Relaxed structures from a DFT study of C2H6 adsorbed on fluorinated α-Al2O3(0001), with 15.3 bridging F per nm²

They can include metastable forms and reference structures, such as a clean host or a free molecule. Learned potentials proposed many of the starting structures, and made any amorphous part.

The free adsorbate (C2H6), relaxed in r2SCAN+rVV10:
8
C2H6
C 0.758 0.058 -0.028
C -0.758 -0.058 0.028
H 1.231 -0.535 0.757
H 1.083 1.091 0.101
H 1.149 -0.293 -0.985
H -1.149 0.292 0.984
H -1.083 -1.091 -0.101
H -1.231 0.535 -0.756

A slab (Al42C2F42H6O42), relaxed in r2SCAN+rVV10 with the first 28 atoms held:
134
Lattice="12.5758 0 0 -6.2879 10.891 0 0 0 27" pbc="T T F"
F 10.91 0.639 5
F 1.387 1.123 5.001
F 3.873 1.349 5.001
F 6.419 2.195 5.001
F 9.472 2.679 5
F -0.618 2.905 5
F 1.928 3.751 5
F 4.981 4.235 5
F 7.466 4.461 5
F -2.563 5.307 5
F 0.489 5.791 5
F 2.975 6.017 5
F 5.521 6.863 5
F -4.002 7.347 5
F -1.516 7.573 5
F 1.03 8.419 5.001
F 4.082 8.903 5
F 6.568 9.129 5
F -3.462 9.975 5
F -0.409 10.459 5
F 2.077 10.684 5
Al 5.391 1.038 5.824
Al 0.899 2.593 5.824
Al 8.984 4.149 5.824
Al 4.492 5.705 5.824
Al 0.001 7.261 5.824
Al -4.49 8.817 5.824
Al 3.594 10.373 5.824
Al 2.696 0.519 6.153
Al 10.78 2.075 6.152
Al 6.289 3.631 6.153
Al 1.797 5.186 6.152
Al -2.694 6.742 6.152
Al 5.391 8.298 6.152
Al 0.899 9.854 6.152
O 4.28 0.076 7.066
O 6.778 0.556 7.066
O 9.605 0.924 7.066
O -0.211 1.632 7.066
O 2.287 2.112 7.066
O 5.113 2.48 7.066
O 7.873 3.188 7.066
O 10.371 3.668 7.066
O 0.622 4.036 7.066
O 3.381 4.744 7.066
O 5.88 5.224 7.066
O 8.707 5.592 7.066
O -1.11 6.3 7.066
O 1.389 6.779 7.066
O 4.215 7.147 7.066
O 6.975 7.856 7.066
O -3.103 8.335 7.066
O -0.276 8.703 7.066
O 2.483 9.411 7.066
O 4.982 9.891 7.066
O -4.767 10.259 7.066
Al 0.001 0 7.881
Al 8.085 1.556 7.881
Al 3.594 3.112 7.881
Al -0.897 4.668 7.881
Al 7.187 6.224 7.881
Al 2.696 7.779 7.88
Al -1.796 9.335 7.881
Al 5.391 1.038 8.425
Al 0.899 2.593 8.426
Al 8.984 4.149 8.426
Al 4.492 5.705 8.426
Al 0 7.26 8.425
Al -4.49 8.817 8.426
Al 3.594 10.373 8.425
O 8.362 0.113 9.24
O 11.189 0.482 9.242
O 1.113 0.961 9.242
O 3.87 1.669 9.242
O 6.697 2.039 9.24
O 9.197 2.517 9.242
O -0.621 3.224 9.242
O 2.206 3.594 9.242
O 4.705 4.073 9.242
O 7.463 4.78 9.241
O -2.286 5.15 9.242
O 0.214 5.628 9.242
O 2.972 6.336 9.242
O 5.799 6.706 9.242
O 8.299 7.184 9.242
O -1.519 7.891 9.242
O 1.308 8.261 9.241
O 3.807 8.741 9.242
O 6.565 9.448 9.242
O -3.184 9.818 9.242
O -0.685 10.295 9.239
Al 2.696 0.519 10.163
Al 10.78 2.074 10.163
Al 6.289 3.631 10.162
Al 1.797 5.187 10.163
Al -2.694 6.742 10.163
Al 5.391 8.298 10.163
Al 0.899 9.853 10.158
Al 0.001 0 10.476
Al 8.086 1.556 10.476
Al 3.594 3.112 10.476
Al -0.898 4.667 10.476
Al 7.187 6.223 10.476
Al 2.696 7.78 10.476
Al -1.796 9.335 10.476
F 7.049 0.4 11.298
F 9.6 1.24 11.31
F -0.485 1.468 11.311
F 2.566 1.957 11.311
F 5.109 2.798 11.31
F 7.599 3.025 11.309
F -1.927 3.512 11.311
F 0.617 4.354 11.311
F 3.108 4.58 11.311
F 6.158 5.068 11.31
F 8.701 5.91 11.311
F -1.384 6.136 11.311
F 1.667 6.625 11.31
F 4.21 7.467 11.311
F 6.701 7.692 11.311
F -2.824 8.18 11.311
F -0.281 9.022 11.31
F 2.209 9.249 11.31
F 5.26 9.736 11.311
F -4.772 10.578 11.311
F -2.28 10.804 11.31
H 5.679 1.023 13.401
H 8.042 0.209 13.822
H 7.996 1.972 13.796
C 7.643 1.088 14.331
C 6.122 1.05 14.398
H 5.771 0.169 14.938
H 5.726 1.929 14.91
H 8.084 1.117 15.329

A slab (Al42C2F42H6O42), relaxed in r2SCAN+rVV10 with the first 28 atoms held:
134
Lattice="12.5758 0 0 -6.2879 10.891 0 0 0 27" pbc="T T F"
F 10.91 0.639 5
F 1.387 1.123 5.001
F 3.873 1.349 5.001
F 6.419 2.195 5.001
F 9.472 2.679 5
F -0.618 2.905 5
F 1.928 3.751 5
F 4.981 4.235 5
F 7.466 4.461 5
F -2.563 5.307 5
F 0.489 5.791 5
F 2.975 6.017 5
F 5.521 6.863 5
F -4.002 7.347 5
F -1.516 7.573 5
F 1.03 8.419 5.001
F 4.082 8.903 5
F 6.568 9.129 5
F -3.462 9.975 5
F -0.409 10.459 5
F 2.077 10.684 5
Al 5.391 1.038 5.824
Al 0.899 2.593 5.824
Al 8.984 4.149 5.824
Al 4.492 5.705 5.824
Al 0.001 7.261 5.824
Al -4.49 8.817 5.824
Al 3.594 10.373 5.824
Al 2.696 0.519 6.153
Al 10.78 2.075 6.152
Al 6.289 3.631 6.153
Al 1.797 5.186 6.152
Al -2.694 6.742 6.152
Al 5.391 8.298 6.152
Al 0.899 9.854 6.153
O 4.28 0.076 7.066
O 6.778 0.556 7.066
O 9.605 0.924 7.066
O -0.212 1.632 7.066
O 2.287 2.112 7.066
O 5.114 2.48 7.066
O 7.873 3.188 7.066
O 10.371 3.668 7.066
O 0.622 4.035 7.066
O 3.382 4.744 7.065
O 5.88 5.224 7.066
O 8.707 5.591 7.066
O -1.11 6.3 7.066
O 1.388 6.779 7.065
O 4.215 7.148 7.065
O 6.975 7.856 7.066
O -3.103 8.336 7.066
O -0.276 8.703 7.066
O 2.483 9.412 7.066
O 4.982 9.891 7.066
O -4.767 10.259 7.066
Al 0.001 0 7.881
Al 8.085 1.556 7.881
Al 3.594 3.112 7.881
Al -0.897 4.668 7.881
Al 7.187 6.224 7.881
Al 2.696 7.779 7.88
Al -1.796 9.335 7.881
Al 5.39 1.038 8.426
Al 0.899 2.593 8.425
Al 8.984 4.149 8.426
Al 4.493 5.705 8.425
Al 0.001 7.261 8.425
Al -4.49 8.817 8.426
Al 3.594 10.372 8.425
O 8.362 0.113 9.242
O 11.188 0.482 9.242
O 1.112 0.961 9.242
O 3.87 1.669 9.242
O 6.697 2.038 9.242
O 9.197 2.517 9.242
O -0.621 3.224 9.242
O 2.206 3.594 9.241
O 4.706 4.073 9.242
O 7.464 4.78 9.242
O -2.285 5.15 9.242
O 0.214 5.628 9.24
O 2.972 6.336 9.24
O 5.8 6.706 9.241
O 8.3 7.184 9.242
O -1.519 7.892 9.242
O 1.308 8.262 9.24
O 3.807 8.74 9.241
O 6.565 9.448 9.242
O -3.184 9.818 9.242
O -0.684 10.296 9.242
Al 2.695 0.519 10.163
Al 10.78 2.075 10.163
Al 6.289 3.631 10.163
Al 1.797 5.186 10.159
Al -2.693 6.742 10.163
Al 5.391 8.297 10.162
Al 0.899 9.854 10.161
Al 0 0 10.476
Al 8.085 1.556 10.476
Al 3.594 3.112 10.476
Al -0.897 4.668 10.476
Al 7.188 6.223 10.476
Al 2.696 7.779 10.476
Al -1.796 9.336 10.476
F 7.056 0.401 11.31
F 9.6 1.242 11.311
F -0.485 1.468 11.311
F 2.565 1.958 11.31
F 5.108 2.799 11.311
F 7.599 3.024 11.311
F -1.926 3.513 11.311
F 0.618 4.354 11.31
F 3.107 4.581 11.31
F 6.159 5.069 11.311
F 8.703 5.91 11.311
F -1.381 6.137 11.311
F 1.662 6.623 11.302
F 4.212 7.463 11.307
F 6.702 7.692 11.31
F -2.824 8.18 11.311
F -0.281 9.022 11.309
F 2.209 9.248 11.309
F 5.259 9.735 11.311
F -4.773 10.578 11.311
F -2.282 10.804 11.311
H 0.536 7.582 13.467
H 2.941 8.341 13.747
H 2.833 6.582 13.842
C 2.531 7.512 14.328
C 1.016 7.613 14.445
H 0.717 8.545 14.928
H 0.61 6.791 15.038
H 3.008 7.536 15.309

A slab (Al42C2F42H6O42), relaxed in r2SCAN+rVV10 with the first 28 atoms held:
134
Lattice="12.5758 0 0 -6.2879 10.891 0 0 0 27" pbc="T T F"
F 10.91 0.639 5
F 1.387 1.123 5.001
F 3.873 1.349 5.001
F 6.419 2.195 5.001
F 9.472 2.679 5
F -0.618 2.905 5
F 1.928 3.751 5
F 4.981 4.235 5
F 7.466 4.461 5
F -2.563 5.307 5
F 0.489 5.791 5
F 2.975 6.017 5
F 5.521 6.863 5
F -4.002 7.347 5
F -1.516 7.573 5
F 1.03 8.419 5.001
F 4.082 8.903 5
F 6.568 9.129 5
F -3.462 9.975 5
F -0.409 10.459 5
F 2.077 10.684 5
Al 5.391 1.038 5.824
Al 0.899 2.593 5.824
Al 8.984 4.149 5.824
Al 4.492 5.705 5.824
Al 0.001 7.261 5.824
Al -4.49 8.817 5.824
Al 3.594 10.373 5.824
Al 2.696 0.519 6.153
Al 10.78 2.075 6.152
Al 6.289 3.631 6.153
Al 1.797 5.186 6.152
Al -2.694 6.742 6.152
Al 5.39 8.298 6.152
Al 0.899 9.854 6.153
O 4.28 0.076 7.066
O 6.778 0.556 7.066
O 9.605 0.924 7.066
O -0.212 1.632 7.066
O 2.287 2.112 7.066
O 5.113 2.48 7.066
O 7.873 3.188 7.066
O 10.371 3.668 7.066
O 0.622 4.036 7.065
O 3.381 4.744 7.065
O 5.88 5.224 7.066
O 8.707 5.592 7.065
O -1.11 6.3 7.066
O 1.388 6.78 7.066
O 4.215 7.148 7.065
O 6.975 7.856 7.066
O -3.103 8.335 7.065
O -0.276 8.703 7.066
O 2.483 9.412 7.066
O 4.982 9.891 7.066
O -4.768 10.259 7.066
Al 0.001 0 7.881
Al 8.085 1.556 7.881
Al 3.594 3.112 7.881
Al -0.897 4.668 7.881
Al 7.187 6.224 7.88
Al 2.696 7.78 7.881
Al -1.796 9.335 7.88
Al 5.39 1.037 8.426
Al 0.899 2.593 8.425
Al 8.984 4.149 8.425
Al 4.492 5.705 8.425
Al 0.001 7.261 8.425
Al -4.491 8.816 8.425
Al 3.594 10.373 8.426
O 8.361 0.113 9.242
O 11.188 0.482 9.242
O 1.112 0.961 9.241
O 3.87 1.669 9.242
O 6.697 2.038 9.241
O 9.197 2.517 9.242
O -0.621 3.224 9.242
O 2.206 3.594 9.241
O 4.706 4.073 9.241
O 7.463 4.78 9.241
O -2.286 5.15 9.242
O 0.214 5.629 9.241
O 2.971 6.337 9.24
O 5.799 6.706 9.242
O 8.299 7.184 9.242
O -1.52 7.892 9.242
O 1.307 8.262 9.242
O 3.807 8.741 9.242
O 6.565 9.447 9.242
O -3.184 9.817 9.241
O -0.684 10.296 9.242
Al 2.695 0.518 10.161
Al 10.78 2.075 10.163
Al 6.289 3.631 10.161
Al 1.797 5.187 10.161
Al -2.694 6.742 10.163
Al 5.39 8.298 10.163
Al 0.898 9.854 10.163
Al 0.001 0 10.476
Al 8.085 1.556 10.477
Al 3.593 3.113 10.477
Al -0.897 4.668 10.476
Al 7.186 6.223 10.476
Al 2.695 7.78 10.476
Al -1.796 9.334 10.475
F 7.055 0.402 11.311
F 9.6 1.243 11.311
F -0.485 1.468 11.31
F 2.563 1.956 11.308
F 5.11 2.797 11.307
F 7.599 3.025 11.31
F -1.926 3.513 11.311
F 0.618 4.354 11.31
F 3.11 4.585 11.305
F 6.157 5.068 11.311
F 8.701 5.91 11.31
F -1.383 6.136 11.31
F 1.665 6.625 11.309
F 4.21 7.466 11.31
F 6.701 7.691 11.311
F -2.825 8.18 11.31
F -0.282 9.022 11.311
F 2.209 9.249 11.31
F 5.26 9.736 11.311
F -4.772 10.578 11.31
F -2.282 10.803 11.309
H 4.516 1.351 13.476
H 2.706 3.115 13.745
H 4.308 3.851 13.797
C 3.639 3.157 14.31
C 4.268 1.777 14.449
H 3.591 1.082 14.949
H 5.189 1.82 15.033
H 3.407 3.588 15.285

A slab (Al42C2F42H6O42), relaxed in r2SCAN+rVV10 with the first 28 atoms held:
134
Lattice="12.5758 0 0 -6.2879 10.891 0 0 0 27" pbc="T T F"
F 10.91 0.639 5
F 1.387 1.123 5.001
F 3.873 1.349 5.001
F 6.419 2.195 5.001
F 9.472 2.679 5
F -0.618 2.905 5
F 1.928 3.751 5
F 4.981 4.235 5
F 7.466 4.461 5
F -2.563 5.307 5
F 0.489 5.791 5
F 2.975 6.017 5
F 5.521 6.863 5
F -4.002 7.347 5
F -1.516 7.573 5
F 1.03 8.419 5.001
F 4.082 8.903 5
F 6.568 9.129 5
F -3.462 9.975 5
F -0.409 10.459 5
F 2.077 10.684 5
Al 5.391 1.038 5.824
Al 0.899 2.593 5.824
Al 8.984 4.149 5.824
Al 4.492 5.705 5.824
Al 0.001 7.261 5.824
Al -4.49 8.817 5.824
Al 3.594 10.373 5.824
Al 2.696 0.519 6.153
Al 10.78 2.075 6.152
Al 6.289 3.631 6.153
Al 1.797 5.186 6.152
Al -2.694 6.742 6.152
Al 5.391 8.298 6.152
Al 0.899 9.854 6.153
O 4.28 0.076 7.066
O 6.778 0.556 7.066
O 9.605 0.924 7.066
O -0.212 1.632 7.066
O 2.287 2.112 7.066
O 5.114 2.48 7.066
O 7.873 3.188 7.066
O 10.371 3.668 7.066
O 0.622 4.035 7.065
O 3.382 4.744 7.065
O 5.88 5.224 7.066
O 8.707 5.591 7.066
O -1.11 6.3 7.065
O 1.389 6.779 7.065
O 4.215 7.148 7.065
O 6.975 7.856 7.066
O -3.103 8.336 7.066
O -0.276 8.703 7.066
O 2.483 9.412 7.066
O 4.982 9.891 7.066
O -4.767 10.259 7.066
Al 0.001 0 7.881
Al 8.085 1.556 7.881
Al 3.594 3.112 7.881
Al -0.897 4.668 7.881
Al 7.187 6.224 7.881
Al 2.696 7.779 7.881
Al -1.796 9.335 7.881
Al 5.39 1.038 8.426
Al 0.899 2.593 8.425
Al 8.984 4.149 8.426
Al 4.493 5.705 8.425
Al 0.001 7.261 8.425
Al -4.49 8.817 8.426
Al 3.594 10.372 8.426
O 8.362 0.113 9.242
O 11.188 0.482 9.242
O 1.112 0.961 9.242
O 3.87 1.669 9.242
O 6.697 2.038 9.242
O 9.197 2.517 9.242
O -0.621 3.224 9.242
O 2.206 3.594 9.241
O 4.706 4.073 9.242
O 7.464 4.78 9.242
O -2.285 5.15 9.242
O 0.214 5.628 9.239
O 2.973 6.336 9.24
O 5.8 6.706 9.241
O 8.299 7.185 9.242
O -1.519 7.892 9.242
O 1.308 8.262 9.241
O 3.807 8.74 9.242
O 6.565 9.448 9.242
O -3.184 9.818 9.242
O -0.684 10.296 9.242
Al 2.695 0.519 10.163
Al 10.78 2.074 10.163
Al 6.289 3.631 10.163
Al 1.797 5.185 10.159
Al -2.693 6.742 10.163
Al 5.391 8.297 10.162
Al 0.899 9.854 10.162
Al 0 -0.001 10.477
Al 8.085 1.556 10.476
Al 3.594 3.112 10.476
Al -0.897 4.667 10.476
Al 7.188 6.223 10.476
Al 2.696 7.779 10.477
Al -1.796 9.336 10.476
F 7.057 0.4 11.311
F 9.6 1.242 11.311
F -0.485 1.468 11.311
F 2.565 1.958 11.311
F 5.108 2.799 11.311
F 7.599 3.024 11.311
F -1.926 3.513 11.311
F 0.618 4.354 11.309
F 3.107 4.582 11.31
F 6.159 5.069 11.311
F 8.702 5.91 11.311
F -1.381 6.137 11.311
F 1.661 6.623 11.3
F 4.212 7.462 11.307
F 6.702 7.692 11.31
F -2.824 8.18 11.311
F -0.281 9.022 11.31
F 2.209 9.247 11.31
F 5.259 9.735 11.311
F -4.773 10.578 11.311
F -2.282 10.804 11.311
H 0.497 7.517 13.447
H 2.792 6.486 13.766
H 2.903 8.247 13.787
C 2.488 7.383 14.311
C 0.972 7.478 14.428
H 0.562 6.617 14.958
H 0.673 8.374 14.975
H 2.961 7.343 15.294
